Relaxed point defects in CdSiTe3 (P42/mnm)

Each is one defect in a periodic cell, named by the atoms that it adds and removes. Nearby atoms may have rearranged, and its site needn't be the most stable one. Unless it was free, the lattice is the bulk crystal's, which may come from another functional.

One Cd vacancy (Cd15Si16Te48, charge -2), loosely relaxed in r2SCAN+rVV10:
79
Lattice="12.2836 0 0 0 12.2836 0 0 0 18.2791" pbc="T T T"
Te 4.722 1.403 -0.001
Te 7.568 4.743 0.001
Te 4.779 7.502 0.013
Te 10.882 7.518 0.043
Te 1.412 10.916 0.048
Te 7.504 10.921 0.011
Te 10.924 1.384 0.065
Te 1.359 4.753 0.063
Si 6.133 0.048 1.608
Si 6.152 6.093 1.609
Si 0.018 6.185 1.695
Si 12.267 12.239 1.699
Te 1.679 7.832 2.743
Te 10.604 10.593 2.744
Te 7.734 1.593 2.783
Te 4.551 4.547 2.782
Te 7.724 7.677 2.811
Te 4.56 10.749 2.811
Te 1.14 1.559 3.191
Te 11.133 4.579 3.178
Cd 12.282 9.21 4.537
Cd 9.298 0.009 4.58
Cd 3.052 0.104 4.552
Cd 6.144 3.072 4.596
Cd 9.233 6.036 4.552
Cd 2.99 6.136 4.578
Cd 6.142 9.213 4.587
Te 10.741 1.936 5.949
Te 1.545 4.224 5.957
Te 1.472 10.806 6.347
Te 4.77 1.388 6.393
Te 7.51 4.76 6.394
Te 4.611 7.622 6.36
Te 10.812 7.613 6.354
Te 7.676 10.805 6.358
Si 9.139 3.083 7.448
Si 3.142 3.064 7.45
Si 3.016 9.21 7.533
Si 9.267 9.215 7.533
Te 1.694 1.725 9.068
Te 7.818 1.656 9.103
Te 10.588 4.417 9.068
Te 4.469 4.486 9.106
Te 1.661 7.791 9.138
Te 7.857 7.838 9.128
Te 4.423 10.589 9.129
Te 10.627 10.627 9.139
Si 3.075 3.085 10.656
Si 9.209 3.054 10.656
Si 3.055 9.185 10.708
Si 9.231 9.235 10.709
Te 4.644 1.494 11.894
Te 10.791 1.492 11.91
Te 1.495 4.648 11.911
Te 7.641 4.644 11.895
Te 4.654 7.619 11.92
Te 10.8 7.639 11.923
Te 1.485 10.78 11.922
Te 7.635 10.801 11.923
Cd 3.062 0.019 13.695
Cd 9.232 -0.001 13.722
Cd 6.142 3.069 13.682
Cd 12.281 3.071 13.705
Cd 3.059 6.137 13.72
Cd 9.222 6.12 13.697
Cd 0 9.21 13.736
Cd 6.14 9.212 13.704
Te 1.571 1.579 15.501
Te 7.7 1.571 15.489
Te 4.586 4.567 15.492
Te 10.714 4.563 15.505
Te 1.571 7.704 15.519
Te 7.734 7.721 15.482
Te 4.547 10.704 15.483
Te 10.72 10.717 15.524
Si 6.109 0.007 16.705
Si 6.175 6.134 16.707
Si 0.012 0.008 16.763
Si 12.276 6.135 16.761

One Cd vacancy (Cd15Si16Te48), loosely relaxed in r2SCAN+rVV10:
79
Lattice="12.2836 0 0 0 12.2836 0 0 0 18.2791" pbc="T T T"
Te 1.342 4.743 0.039
Te 7.613 4.844 0.027
Te 7.434 10.9 0.033
Te 10.727 1.492 0.155
Te 1.39 11.315 0.398
Si 6.063 6.144 1.535
Si 6.113 0.095 1.601
Si -0.001 6.214 1.611
Si 11.856 -0.001 1.865
Te 1.644 7.822 2.724
Te 7.512 7.862 2.718
Te 7.754 1.597 2.824
Te 4.519 4.562 2.776
Te 10.406 10.433 2.782
Te 4.422 10.921 2.832
Te 10.942 4.692 3.024
Te 0.524 1.552 3.739
Cd 9.169 6.325 4.339
Cd 12.258 9.162 4.539
Cd 6.112 3.086 4.561
Cd 2.882 6.088 4.557
Cd 5.931 9.269 4.592
Cd 9.031 12.096 4.583
Cd 2.897 0.122 4.698
Te 11.005 1.365 6.044
Te 1.381 4.314 6.077
Te 7.723 4.724 6.224
Te 4.551 7.545 6.334
Te 10.722 7.615 6.328
Te 4.665 1.5 6.37
Te 1.428 10.701 6.409
Te 7.502 10.743 6.472
Si 9.506 3.277 7.227
Si 3.03 3.107 7.5
Si 3.015 9.118 7.596
Si 9.196 9.178 7.582
Te 8.391 1.566 8.714
Te 10.91 4.496 8.937
Te 1.724 1.653 9.115
Te 4.466 4.456 9.105
Te 4.412 10.55 9.131
Te 1.662 7.741 9.212
Te 7.854 7.78 9.203
Te 10.674 10.498 9.153
Si 9.582 2.975 10.49
Si 3.095 3.053 10.691
Si 3.057 9.175 10.756
Si 9.261 9.176 10.766
Te 7.829 4.453 11.62
Te 11.01 1.393 11.866
Te 4.643 1.455 11.913
Te 1.518 4.638 11.913
Te 4.692 7.65 11.949
Te 7.726 10.822 11.95
Te 10.857 7.645 11.999
Te 1.495 10.788 11.961
Cd 6.32 3.02 13.541
Cd 9.205 6.009 13.581
Cd 0.046 3.069 13.729
Cd 3.124 6.105 13.705
Cd 6.154 9.273 13.724
Cd 9.368 12.271 13.734
Cd 3.029 0.052 13.766
Cd 0.036 9.251 13.824
Te 4.728 4.492 15.362
Te 7.77 7.664 15.378
Te 7.808 1.581 15.462
Te 10.684 4.531 15.486
Te 1.619 7.654 15.501
Te 4.567 10.758 15.518
Te 1.6 1.661 15.616
Te 10.816 10.782 15.663
Si 6.206 6.114 16.635
Si 6.168 0.063 16.678
Si 12.276 6.116 16.696
Si 12.272 0.185 16.908
Te 4.693 7.451 18.149
Te 4.85 1.543 18.246
Te 10.948 7.6 18.235

One Cd vacancy (Cd15Si16Te48, charge -1, atomic moments summing to 0.6 μB), loosely relaxed in r2SCAN+rVV10:
79
Lattice="12.2836 0 0 0 12.2836 0 0 0 18.2791" pbc="T T T"
Te 4.764 1.435 -0.001
Te 7.539 4.737 0.005
Te 10.897 1.403 0.072
Te 1.382 4.742 0.077
Te 10.87 7.465 0.075
Te 1.424 10.985 0.094
Si 6.145 0.043 1.592
Si 6.137 6.114 1.596
Si 0.041 6.161 1.708
Si 12.212 12.251 1.711
Te 7.738 1.595 2.782
Te 4.549 4.565 2.802
Te 7.716 7.714 2.776
Te 1.666 7.814 2.771
Te 10.596 10.587 2.766
Te 4.547 10.752 2.777
Te 1.087 1.579 3.234
Te 11.092 4.549 3.153
Cd 3.036 0.076 4.531
Cd 9.244 6.1 4.51
Cd 6.149 3.073 4.587
Cd 2.993 6.135 4.61
Cd -0.001 9.211 4.564
Cd 6.127 9.223 4.566
Cd 9.252 12.278 4.581
Te 10.811 1.799 6.019
Te 1.493 4.264 6.006
Te 7.566 4.756 6.348
Te 4.739 1.396 6.357
Te 4.638 7.62 6.363
Te 10.794 7.625 6.362
Te 1.487 10.8 6.363
Te 7.636 10.806 6.366
Si 3.11 3.039 7.441
Si 9.217 3.138 7.419
Si 3.051 9.209 7.547
Si 9.229 9.215 7.544
Te 7.879 1.687 9.03
Te 1.686 1.689 9.064
Te 4.471 4.445 9.076
Te 10.649 4.449 9.061
Te 1.689 7.787 9.135
Te 7.835 7.832 9.143
Te 4.44 10.597 9.144
Te 10.599 10.626 9.138
Si 3.06 3.073 10.65
Si 9.262 3.064 10.635
Si 3.065 9.19 10.72
Si 9.217 9.229 10.722
Te 4.635 1.489 11.88
Te 10.814 1.477 11.887
Te 7.667 4.633 11.859
Te 1.487 4.657 11.885
Te 4.65 7.621 11.939
Te 10.801 7.649 11.935
Te 1.481 10.771 11.933
Te 7.639 10.807 11.941
Cd 6.149 3.072 13.648
Cd 3.059 0.019 13.701
Cd 9.256 0.002 13.722
Cd 0.003 3.074 13.688
Cd 3.037 6.139 13.721
Cd 9.219 6.116 13.697
Cd 6.139 9.217 13.722
Cd 12.281 9.212 13.76
Te 1.583 1.607 15.506
Te 7.711 1.586 15.47
Te 10.699 4.535 15.505
Te 4.585 4.557 15.468
Te 7.734 7.709 15.488
Te 4.546 10.717 15.497
Te 1.551 7.686 15.55
Te 10.738 10.738 15.556
Si 6.125 0.022 16.692
Si 6.159 6.127 16.696
Si 0.023 0.048 16.771
Si 12.262 6.097 16.765
Te 4.754 7.503 18.274
Te 7.512 10.916 18.274

One Cd vacancy (Cd15Si16Te48, charge +2), loosely relaxed in r2SCAN+rVV10:
79
Lattice="12.2836 0 0 0 12.2836 0 0 0 18.2791" pbc="T T T"
Te 7.441 10.836 0.003
Te 1.351 10.898 0.009
Si 11.7 11.742 1.213
Si 6.143 0.056 1.545
Si 12.213 6.126 1.475
Si 6.076 6.139 1.555
Te 10.52 4.546 2.463
Te 7.775 1.609 2.721
Te 4.457 10.828 2.724
Te 4.517 4.508 2.753
Te 1.558 7.624 2.752
Te 7.62 7.757 2.753
Te 10.488 10.461 2.895
Cd 9.231 6.141 4.423
Cd 6.206 3.143 4.507
Cd 6.052 9.255 4.517
Cd 9.107 0.036 4.588
Cd 3.05 6.069 4.577
Cd 0.102 9.11 4.594
Te 12.064 3.415 4.933
Cd 3.483 12.043 4.972
Te 7.638 4.735 6.317
Te 10.797 7.562 6.309
Te 4.603 7.652 6.318
Te 1.448 10.821 6.382
Te 7.609 10.757 6.36
Te 4.97 1.498 6.467
Te 10.716 1.472 6.482
Te 1.717 4.654 6.672
Si 9.227 9.157 7.525
Si 9.11 3.14 7.623
Si 3.046 9.198 7.592
Si 3.325 2.977 7.706
Te 10.601 4.478 9.133
Te 7.833 7.802 9.125
Te 4.498 10.571 9.118
Te 10.613 10.575 9.081
Te 1.843 1.607 9.191
Te 7.818 1.685 9.209
Te 1.673 7.824 9.182
Te 4.613 4.459 9.266
Si 3.093 9.229 10.734
Si 9.217 9.214 10.699
Si 3.159 3.057 10.8
Si 9.256 3.08 10.758
Te 10.858 1.478 11.899
Te 1.521 4.653 11.892
Te 7.67 4.681 11.928
Te 4.693 7.644 11.897
Te 10.815 7.643 11.897
Te 1.505 10.845 11.887
Te 7.639 10.818 11.881
Te 4.729 1.467 11.994
Cd 3.073 0.008 13.719
Cd 9.232 0.008 13.665
Cd 0 3.113 13.689
Cd 6.223 3.095 13.736
Cd 3.12 6.139 13.672
Cd 9.213 6.208 13.712
Cd 0.055 9.219 13.653
Cd 6.147 9.244 13.69
Te 1.621 7.727 15.448
Te 7.769 1.549 15.509
Te 1.629 1.671 15.513
Te 4.596 4.573 15.475
Te 10.686 4.575 15.476
Te 7.724 7.789 15.505
Te 4.534 10.695 15.505
Te 10.772 10.733 15.452
Si 0.043 0.073 16.606
Si 0.015 6.159 16.619
Si 6.132 6.191 16.668
Si 6.133 12.279 16.664
Te 10.769 1.325 18.249
Te 4.781 1.45 18.236
Te 1.362 4.74 18.219
Te 10.912 7.59 18.173
Te 7.538 4.824 18.256
Te 4.67 7.503 18.254

One Cd vacancy (Cd15Si16Te48, charge +1, atomic moments summing to 0.5 μB), relaxed in r2SCAN+rVV10:
79
Lattice="12.2836 0 0 0 12.2836 0 0 0 18.2791" pbc="T T T"
Te 1.379 10.903 0.021
Te 7.475 10.875 0.001
Si 6.161 0.085 1.541
Si 12.236 6.139 1.481
Si 6.076 6.144 1.558
Si 12.102 12.134 1.596
Te 10.518 4.558 2.452
Te 10.497 10.457 2.702
Te 4.466 10.843 2.701
Te 7.779 1.6 2.766
Te 4.509 4.511 2.753
Te 1.528 7.631 2.806
Te 7.623 7.765 2.751
Cd 9.235 6.15 4.422
Cd 6.193 3.132 4.506
Cd 12.22 9.188 4.521
Cd 6.056 9.285 4.507
Cd 9.172 12.154 4.482
Cd 3.043 6.069 4.581
Te 12.046 3.433 4.903
Cd 3.455 12.042 4.945
Te 7.631 4.732 6.308
Te 10.792 7.563 6.319
Te 4.612 7.661 6.305
Te 1.425 10.798 6.345
Te 10.694 1.46 6.395
Te 7.615 10.772 6.363
Te 4.94 1.494 6.46
Te 1.715 4.658 6.674
Si 9.207 9.147 7.523
Si 9.102 3.109 7.582
Si 3.028 9.192 7.563
Si 3.31 2.982 7.71
Te 10.594 4.443 9.099
Te 7.811 7.801 9.133
Te 4.469 10.573 9.101
Te 10.603 10.564 9.077
Te 1.83 1.607 9.194
Te 7.808 1.668 9.186
Te 1.675 7.806 9.167
Te 4.617 4.44 9.28
Si 9.243 3.064 10.738
Si 3.079 9.222 10.724
Si 9.208 9.209 10.699
Si 3.154 3.042 10.808
Te 10.839 1.473 11.902
Te 1.513 4.63 11.906
Te 7.664 4.665 11.92
Te 4.685 7.647 11.896
Te 10.809 7.64 11.892
Te 1.498 10.828 11.895
Te 7.642 10.818 11.887
Te 4.715 1.447 12.003
Cd 0.004 3.073 13.716
Cd 6.218 3.078 13.736
Cd 3.109 6.137 13.67
Cd 9.22 6.189 13.706
Cd 0.014 9.232 13.677
Cd 6.15 9.245 13.693
Cd 3.053 12.279 13.746
Cd 9.248 12.268 13.695
Te 1.618 7.732 15.435
Te 1.58 1.601 15.523
Te 7.782 1.563 15.507
Te 4.584 4.564 15.47
Te 10.695 4.582 15.474
Te 7.721 7.764 15.495
Te 4.559 10.696 15.508
Te 10.724 10.689 15.495
Si 0.023 6.163 16.621
Si 0.008 0.008 16.707
Si 6.145 0.012 16.665
Si 6.125 6.179 16.668
Te 4.796 1.472 18.23
Te 1.381 4.756 18.218
Te 4.684 7.519 18.25
Te 10.941 7.61 18.179
Te 10.818 1.331 18.266
Te 7.538 4.824 18.26
